Relaxed surfaces of Mo2FeB2 (P4/mbm)

Miller indices refer to the conventional cell with roughly a = 5.8 Å, c = 3.2 Å. A slab's termination, or an adsorbate's site, needn't be the most stable one. Unless it was free, the lattice is the bulk crystal's, which may come from another functional.

A (201) slab (16 B, 8 Fe and 16 Mo atoms), relaxed in RPBE:
40
Lattice="5.8186 0 0 0 8.5927 0 0 0 21.9592" pbc="T T F"
B 2.2 3.962 7.365
B 0.709 8.259 7.365
Mo 1.834 1.692 7.601
Mo 1.075 5.988 7.601
Fe 0.02 3.596 7.834
Fe 2.889 7.892 7.834
B 3.639 3.124 7.904
B 5.089 7.42 7.904
Mo 4.829 1.111 8.103
Mo 3.898 5.407 8.103
B 0.671 1.968 9.469
B 2.238 6.264 9.469
Mo 1.883 3.938 9.637
Mo 1.026 8.235 9.637
Fe 2.907 1.505 9.882
Fe 0.002 5.802 9.882
Mo 4.768 3.386 10.193
Mo 3.959 7.682 10.193
B 5.165 1.092 10.365
B 3.563 5.389 10.365
B 0.654 4.272 11.595
B 2.256 8.569 11.595
Mo 1.05 1.979 11.766
Mo 1.859 6.276 11.766
Fe 2.911 3.86 12.077
Fe 5.817 8.156 12.077
Mo 3.936 1.427 12.323
Mo 4.792 5.723 12.323
B 5.148 3.397 12.49
B 3.58 7.693 12.49
Mo 0.989 4.254 13.856
Mo 1.92 8.55 13.856
Fe 5.798 1.769 14.125
B 2.179 2.241 14.055
Fe 2.929 6.065 14.125
B 0.73 6.538 14.055
Mo 3.984 3.673 14.358
Mo 4.743 7.969 14.358
B 3.619 1.402 14.594
B 5.109 5.699 14.594

A (201) slab with C added as an adsorbate (32 B, 1 C, 16 Fe and 32 Mo atoms, net moment 0.6 μB), relaxed in RPBE with the first 40 atoms held:
81
Lattice="5.8186 8.5927 0 -5.8186 8.5927 0 0 0 21.9592" pbc="T T F"
B 2.2 3.962 6.115
B -5.109 8.259 6.115
B 0.709 8.259 6.115
B 2.2 12.555 6.115
Mo 1.075 5.988 6.351
Mo -3.985 10.285 6.351
Mo 1.834 10.285 6.351
Mo 1.075 14.581 6.351
Fe 0.02 3.596 6.584
Fe -2.93 7.892 6.584
Fe 2.889 7.892 6.584
Fe 0.02 12.189 6.584
B -0.73 7.42 6.654
B -2.18 11.716 6.654
B 3.639 11.716 6.654
B -0.73 16.013 6.654
Mo -1.92 5.407 6.853
Mo -0.989 9.704 6.853
Mo 4.829 9.704 6.853
Mo -1.92 14 6.853
B 0.671 1.968 8.219
B -3.58 6.264 8.219
B 2.238 6.264 8.219
B 0.671 10.561 8.219
Mo 1.883 3.938 8.387
Mo -4.792 8.235 8.387
Mo 1.026 8.235 8.387
Mo 1.883 12.531 8.387
Fe 0.002 5.802 8.632
Fe -2.911 10.098 8.632
Fe 2.907 10.098 8.632
Fe 0.002 14.394 8.632
Mo -1.05 3.386 8.943
Mo -1.859 7.682 8.943
Mo 3.959 7.682 8.943
Mo -1.05 11.978 8.943
B -0.654 1.092 9.115
B -2.256 5.389 9.115
B 3.563 5.389 9.115
B -0.654 9.685 9.115
B 0.644 4.283 10.34
B -3.554 8.566 10.332
B 2.261 8.564 10.34
B 0.653 12.865 10.337
Mo 1.054 1.979 10.509
Mo -3.942 6.274 10.541
Mo 1.865 6.267 10.518
Mo 1.05 10.566 10.51
Fe 0.011 8.142 10.776
Fe -2.908 12.44 10.846
Fe 2.914 12.425 10.8
Fe -0.01 16.732 10.805
Mo -1.047 5.728 11.088
Mo -1.889 10.004 11.1
Mo 3.942 10.014 11.065
Mo -1.024 14.311 11.067
B -0.675 3.403 11.232
B 3.582 7.687 11.231
B -0.664 11.984 11.244
B -2.235 7.705 11.265
Mo 0.975 4.262 12.598
Mo 1.932 8.543 12.599
Mo 1.009 12.857 12.587
Mo -3.931 8.571 12.659
B -3.629 10.891 12.695
B 0.771 6.528 12.837
Fe 0.003 10.373 12.849
B 2.188 10.837 12.786
B 0.7 15.131 12.755
Fe -0.037 1.782 12.858
Fe 2.943 6.046 12.868
Fe -2.887 6.105 13.004
Mo -1.838 3.685 13.097
Mo -1.023 7.982 13.144
Mo 4.724 7.976 13.102
Mo -1.806 12.264 13.126
B -0.677 5.693 13.347
B 3.624 10.005 13.339
B -0.708 14.293 13.339
B -2.255 10.012 13.478
C -2.62 8.563 14.157

A (201) slab with C added as an adsorbate (32 B, 1 C, 16 Fe and 32 Mo atoms, net moment 0.9 μB), relaxed in RPBE with the first 40 atoms held:
81
Lattice="5.8186 8.5927 0 -5.8186 8.5927 0 0 0 21.9592" pbc="T T F"
B 2.2 3.962 6.115
B -5.109 8.259 6.115
B 0.709 8.259 6.115
B 2.2 12.555 6.115
Mo 1.075 5.988 6.351
Mo -3.985 10.285 6.351
Mo 1.834 10.285 6.351
Mo 1.075 14.581 6.351
Fe 0.02 3.596 6.584
Fe -2.93 7.892 6.584
Fe 2.889 7.892 6.584
Fe 0.02 12.189 6.584
B -0.73 7.42 6.654
B -2.18 11.716 6.654
B 3.639 11.716 6.654
B -0.73 16.013 6.654
Mo -1.92 5.407 6.853
Mo -0.989 9.704 6.853
Mo 4.829 9.704 6.853
Mo -1.92 14 6.853
B 0.671 1.968 8.219
B -3.58 6.264 8.219
B 2.238 6.264 8.219
B 0.671 10.561 8.219
Mo 1.883 3.938 8.387
Mo -4.792 8.235 8.387
Mo 1.026 8.235 8.387
Mo 1.883 12.531 8.387
Fe 0.002 5.802 8.632
Fe -2.911 10.098 8.632
Fe 2.907 10.098 8.632
Fe 0.002 14.394 8.632
Mo -1.05 3.386 8.943
Mo -1.859 7.682 8.943
Mo 3.959 7.682 8.943
Mo -1.05 11.978 8.943
B -0.654 1.092 9.115
B -2.256 5.389 9.115
B 3.563 5.389 9.115
B -0.654 9.685 9.115
B 0.648 4.282 10.33
B -3.559 8.568 10.337
B 2.264 8.584 10.337
B 0.645 12.866 10.333
Mo 1.042 1.973 10.508
Mo -3.975 6.276 10.482
Mo 1.871 6.279 10.516
Mo 1.05 10.577 10.516
Fe -2.882 12.412 10.768
Fe 2.918 12.457 10.849
Fe -0.008 16.747 10.82
Fe -0.002 8.159 10.864
Mo -1.038 5.724 11.117
Mo -1.879 10.004 11.081
Mo 3.948 10.043 11.074
Mo -1.039 14.319 11.065
B 3.589 7.71 11.231
B -0.684 11.985 11.227
B -0.653 3.415 11.259
B -2.258 7.677 11.262
Mo 1.099 4.228 12.563
Mo -3.942 8.557 12.582
Mo 1.964 8.602 12.597
Mo 0.939 12.868 12.586
B 0.835 6.586 12.663
B 2.22 10.903 12.74
B 0.61 15.167 12.748
B -3.624 10.805 12.842
Fe -0.006 1.816 12.894
Fe -3.172 6.125 12.89
Fe 2.964 6.094 12.87
Fe -0.016 10.331 12.867
Mo 4.708 8.011 13.122
Mo -1.852 12.255 13.099
Mo -1.782 3.806 13.17
Mo -1.135 7.842 13.17
B -2.181 9.96 13.344
B 3.639 10.071 13.351
B -0.779 14.303 13.352
B -0.294 5.635 13.509
C -1.721 5.856 13.929

A (201) slab with C added as an adsorbate (32 B, 1 C, 16 Fe and 32 Mo atoms, net moment 0.3 μB), relaxed in RPBE with the first 40 atoms held:
81
Lattice="5.8186 8.5927 0 -5.8186 8.5927 0 0 0 21.9592" pbc="T T F"
B 2.2 3.962 6.115
B -5.109 8.259 6.115
B 0.709 8.259 6.115
B 2.2 12.555 6.115
Mo 1.075 5.988 6.351
Mo -3.985 10.285 6.351
Mo 1.834 10.285 6.351
Mo 1.075 14.581 6.351
Fe 0.02 3.596 6.584
Fe -2.93 7.892 6.584
Fe 2.889 7.892 6.584
Fe 0.02 12.189 6.584
B -0.73 7.42 6.654
B -2.18 11.716 6.654
B 3.639 11.716 6.654
B -0.73 16.013 6.654
Mo -1.92 5.407 6.853
Mo -0.989 9.704 6.853
Mo 4.829 9.704 6.853
Mo -1.92 14 6.853
B 0.671 1.968 8.219
B -3.58 6.264 8.219
B 2.238 6.264 8.219
B 0.671 10.561 8.219
Mo 1.883 3.938 8.387
Mo -4.792 8.235 8.387
Mo 1.026 8.235 8.387
Mo 1.883 12.531 8.387
Fe 0.002 5.802 8.632
Fe -2.911 10.098 8.632
Fe 2.907 10.098 8.632
Fe 0.002 14.394 8.632
Mo -1.05 3.386 8.943
Mo -1.859 7.682 8.943
Mo 3.959 7.682 8.943
Mo -1.05 11.978 8.943
B -0.654 1.092 9.115
B -2.256 5.389 9.115
B 3.563 5.389 9.115
B -0.654 9.685 9.115
B 0.666 4.275 10.341
B -3.561 8.567 10.338
B 2.26 8.567 10.339
B 0.652 12.872 10.339
Mo 1.048 1.986 10.523
Mo -3.957 6.273 10.514
Mo 1.868 6.271 10.537
Mo 1.048 10.572 10.517
Fe 0.004 8.148 10.833
Fe -2.899 12.423 10.813
Fe 2.902 12.458 10.83
Fe -0.007 16.743 10.81
Mo -1 5.708 11.077
Mo -1.878 10.023 11.071
Mo 3.934 10.027 11.066
Mo -1.042 14.308 11.083
B -0.681 3.389 11.234
B -2.233 7.69 11.232
B 3.579 7.698 11.25
B -0.665 11.994 11.232
Mo -3.889 8.54 12.594
Mo 1.92 8.582 12.595
Mo 0.96 12.85 12.611
Mo 1.018 4.271 12.695
B 0.68 6.598 12.711
B -3.635 10.769 12.717
B 2.183 10.854 12.805
B 0.756 15.143 12.819
Fe -0.022 1.792 12.859
Fe -2.885 6.063 12.853
Fe -0.017 10.356 12.872
Fe 2.952 6.158 12.973
Mo -1.826 3.686 13.102
Mo -1.102 7.972 13.112
Mo 4.773 8.004 13.098
Mo -1.878 12.27 13.172
B -0.728 5.722 13.343
B -2.192 9.998 13.345
B 3.618 10.009 13.336
B -0.679 14.332 13.323
C 2.458 4.712 14.006

A (201) slab with O added as an adsorbate (32 B, 16 Fe, 32 Mo and 1 O atoms, net moment 0.2 μB), relaxed in RPBE with the first 40 atoms held:
81
Lattice="5.8186 8.5927 0 -5.8186 8.5927 0 0 0 21.9592" pbc="T T F"
B 2.2 3.962 6.115
B -5.109 8.259 6.115
B 0.709 8.259 6.115
B 2.2 12.555 6.115
Mo 1.075 5.988 6.351
Mo -3.985 10.285 6.351
Mo 1.834 10.285 6.351
Mo 1.075 14.581 6.351
Fe 0.02 3.596 6.584
Fe -2.93 7.892 6.584
Fe 2.889 7.892 6.584
Fe 0.02 12.189 6.584
B -0.73 7.42 6.654
B -2.18 11.716 6.654
B 3.639 11.716 6.654
B -0.73 16.013 6.654
Mo -1.92 5.407 6.853
Mo -0.989 9.704 6.853
Mo 4.829 9.704 6.853
Mo -1.92 14 6.853
B 0.671 1.968 8.219
B -3.58 6.264 8.219
B 2.238 6.264 8.219
B 0.671 10.561 8.219
Mo 1.883 3.938 8.387
Mo -4.792 8.235 8.387
Mo 1.026 8.235 8.387
Mo 1.883 12.531 8.387
Fe 0.002 5.802 8.632
Fe -2.911 10.098 8.632
Fe 2.907 10.098 8.632
Fe 0.002 14.394 8.632
Mo -1.05 3.386 8.943
Mo -1.859 7.682 8.943
Mo 3.959 7.682 8.943
Mo -1.05 11.978 8.943
B -0.654 1.092 9.115
B -2.256 5.389 9.115
B 3.563 5.389 9.115
B -0.654 9.685 9.115
B 0.65 4.279 10.336
B -3.555 8.567 10.343
B 2.259 8.569 10.341
B 0.651 12.871 10.339
Mo 1.051 1.974 10.51
Mo -3.957 6.279 10.517
Mo 1.866 6.277 10.516
Mo 1.057 10.577 10.507
Fe 0.001 8.166 10.827
Fe -2.909 12.441 10.828
Fe 2.913 12.458 10.828
Fe 0.002 16.746 10.829
Mo -1.025 5.733 11.071
Mo -1.877 10.023 11.104
Mo 3.937 10.02 11.07
Mo -1.029 14.319 11.072
B -0.671 3.4 11.232
B 3.583 7.697 11.237
B -0.668 11.991 11.239
B -2.234 7.698 11.259
Mo 0.981 4.272 12.591
Mo -3.91 8.55 12.593
Mo 1.917 8.551 12.602
B -3.621 10.897 12.647
Mo 0.985 12.844 12.6
B 0.737 6.54 12.796
Fe 0.004 10.365 12.842
B 2.194 10.836 12.793
B 0.738 15.13 12.811
Fe -0.013 1.774 12.871
Fe -2.893 6.016 12.868
Fe 2.935 6.084 12.882
Mo -1.82 3.663 13.105
Mo -1.048 7.937 13.146
Mo 4.748 7.976 13.105
Mo -1.82 12.287 13.118
B -0.7 5.694 13.338
B 3.626 9.992 13.344
B -0.702 14.298 13.342
B -2.207 10.097 13.524
O -2.507 8.955 14.297

A (201) slab with O added as an adsorbate (32 B, 16 Fe, 32 Mo and 1 O atoms, net moment 0.2 μB), relaxed in RPBE with the first 40 atoms held:
81
Lattice="5.8186 8.5927 0 -5.8186 8.5927 0 0 0 21.9592" pbc="T T F"
B 2.2 3.962 6.115
B -5.109 8.259 6.115
B 0.709 8.259 6.115
B 2.2 12.555 6.115
Mo 1.075 5.988 6.351
Mo -3.985 10.285 6.351
Mo 1.834 10.285 6.351
Mo 1.075 14.581 6.351
Fe 0.02 3.596 6.584
Fe -2.93 7.892 6.584
Fe 2.889 7.892 6.584
Fe 0.02 12.189 6.584
B -0.73 7.42 6.654
B -2.18 11.716 6.654
B 3.639 11.716 6.654
B -0.73 16.013 6.654
Mo -1.92 5.407 6.853
Mo -0.989 9.704 6.853
Mo 4.829 9.704 6.853
Mo -1.92 14 6.853
B 0.671 1.968 8.219
B -3.58 6.264 8.219
B 2.238 6.264 8.219
B 0.671 10.561 8.219
Mo 1.883 3.938 8.387
Mo -4.792 8.235 8.387
Mo 1.026 8.235 8.387
Mo 1.883 12.531 8.387
Fe 0.002 5.802 8.632
Fe -2.911 10.098 8.632
Fe 2.907 10.098 8.632
Fe 0.002 14.394 8.632
Mo -1.05 3.386 8.943
Mo -1.859 7.682 8.943
Mo 3.959 7.682 8.943
Mo -1.05 11.978 8.943
B -0.654 1.092 9.115
B -2.256 5.389 9.115
B 3.563 5.389 9.115
B -0.654 9.685 9.115
B 0.661 4.277 10.341
B -3.561 8.569 10.335
B 2.264 8.57 10.34
B 0.652 12.87 10.341
Mo 1.046 1.985 10.517
Mo -3.956 6.274 10.515
Mo 1.866 6.272 10.532
Mo 1.049 10.572 10.517
Fe 0.006 8.156 10.834
Fe -2.906 12.437 10.812
Fe 2.908 12.461 10.839
Fe -0.004 16.741 10.808
Mo -1.005 5.717 11.077
Mo -1.878 10.025 11.071
Mo 3.941 10.026 11.07
Mo -1.045 14.309 11.086
B -0.675 3.395 11.232
B -2.236 7.695 11.232
B -0.665 11.991 11.227
B 3.579 7.695 11.251
Mo -3.896 8.54 12.59
Mo 1.924 8.582 12.595
Mo 0.947 12.847 12.61
Mo 1.006 4.285 12.679
B 0.68 6.604 12.715
B -3.636 10.779 12.68
B 2.18 10.858 12.809
B 0.755 15.142 12.809
Fe -0.024 1.793 12.875
Fe -2.885 6.059 12.862
Fe -0.036 10.386 12.878
Fe 2.927 6.108 12.977
Mo -1.808 3.686 13.107
Mo -1.109 7.984 13.111
Mo 4.772 7.998 13.094
Mo -1.899 12.295 13.136
B -0.714 5.728 13.345
B -2.204 10.017 13.337
B 3.615 10.011 13.342
B -0.683 14.342 13.329
O 2.416 4.642 14.119

A (201) slab (32 B, 16 Fe and 32 Mo atoms), relaxed in RPBE with the first 40 atoms held:
80
Lattice="5.8186 8.5927 0 -5.8186 8.5927 0 0 0 21.9592" pbc="T T F"
B 2.2 3.962 6.115
B -5.109 8.259 6.115
B 0.709 8.259 6.115
B 2.2 12.555 6.115
Mo 1.075 5.988 6.351
Mo -3.985 10.285 6.351
Mo 1.834 10.285 6.351
Mo 1.075 14.581 6.351
Fe 0.02 3.596 6.584
Fe -2.93 7.892 6.584
Fe 2.889 7.892 6.584
Fe 0.02 12.189 6.584
B -0.73 7.42 6.654
B -2.18 11.716 6.654
B 3.639 11.716 6.654
B -0.73 16.013 6.654
Mo -1.92 5.407 6.853
Mo -0.989 9.704 6.853
Mo 4.829 9.704 6.853
Mo -1.92 14 6.853
B 0.671 1.968 8.219
B -3.58 6.264 8.219
B 2.238 6.264 8.219
B 0.671 10.561 8.219
Mo 1.883 3.938 8.387
Mo -4.792 8.235 8.387
Mo 1.026 8.235 8.387
Mo 1.883 12.531 8.387
Fe 0.002 5.802 8.632
Fe -2.911 10.098 8.632
Fe 2.907 10.098 8.632
Fe 0.002 14.394 8.632
Mo -1.05 3.386 8.943
Mo -1.859 7.682 8.943
Mo 3.959 7.682 8.943
Mo -1.05 11.978 8.943
B -0.654 1.092 9.115
B -2.256 5.389 9.115
B 3.563 5.389 9.115
B -0.654 9.685 9.115
B 0.653 4.272 10.344
B -3.562 8.569 10.344
B 2.256 8.569 10.344
B 0.653 12.865 10.344
Mo 1.051 1.979 10.515
Mo -3.961 6.276 10.515
Mo 1.859 6.275 10.516
Mo 1.051 10.572 10.515
Fe -0.002 8.157 10.827
Fe -2.908 12.453 10.826
Fe 2.911 12.455 10.828
Fe -0.002 16.75 10.828
Mo -1.025 5.724 11.073
Mo -1.884 10.02 11.072
Mo 3.934 10.02 11.073
Mo -1.026 14.317 11.072
B -0.671 3.396 11.239
B -2.238 7.693 11.239
B 3.579 7.694 11.24
B -0.67 11.99 11.239
Mo 0.99 4.253 12.605
Mo -3.898 8.549 12.605
Mo 1.918 8.55 12.606
Mo 0.988 12.846 12.606
B 0.73 6.536 12.806
B -3.639 10.832 12.804
B 2.179 10.833 12.805
B 0.73 15.129 12.805
Fe -0.021 1.768 12.874
Fe -2.889 6.065 12.874
Fe 2.929 6.066 12.876
Fe -0.022 10.362 12.873
Mo -1.832 3.672 13.107
Mo -1.076 7.969 13.107
Mo 4.743 7.969 13.107
Mo -1.835 12.265 13.105
B -0.71 5.698 13.345
B -2.199 9.995 13.343
B 3.618 9.995 13.344
B -0.71 14.291 13.344
